Relaxed surfaces of HgZn3Te4 (I-42m)

Miller indices refer to the conventional cell with roughly a = 6.2 Å, c = 12.4 Å. A slab's termination, or an adsorbate's site, needn't be the most stable one. Unless it was free, the lattice is the bulk crystal's, which may come from another functional.

A (001) slab (3 Hg, 12 Te and 9 Zn atoms), relaxed in r2SCAN:
24
Lattice="6.2297 0 0 0 6.2297 0 0 0 32.8832" pbc="T T F"
Te 4.411 1.478 8.537
Zn 0 3.115 8.486
Te 1.818 4.752 8.537
Hg 0 0 10.208
Zn 3.115 3.115 10.216
Te 1.628 1.645 11.85
Te 4.602 4.584 11.85
Zn 3.115 0 13.325
Zn 0 3.115 13.347
Te 4.749 1.475 14.823
Te 1.481 4.754 14.823
Zn 0 0 16.442
Hg 3.115 3.115 16.442
Te 1.481 1.475 18.06
Te 4.749 4.754 18.06
Zn 0 3.115 19.536
Zn 3.115 0 19.559
Te 4.602 1.645 21.033
Te 1.628 4.584 21.033
Hg 0 0 22.675
Zn 3.115 3.115 22.667
Te 1.818 1.478 24.346
Te 4.411 4.752 24.346
Zn 0 3.115 24.397
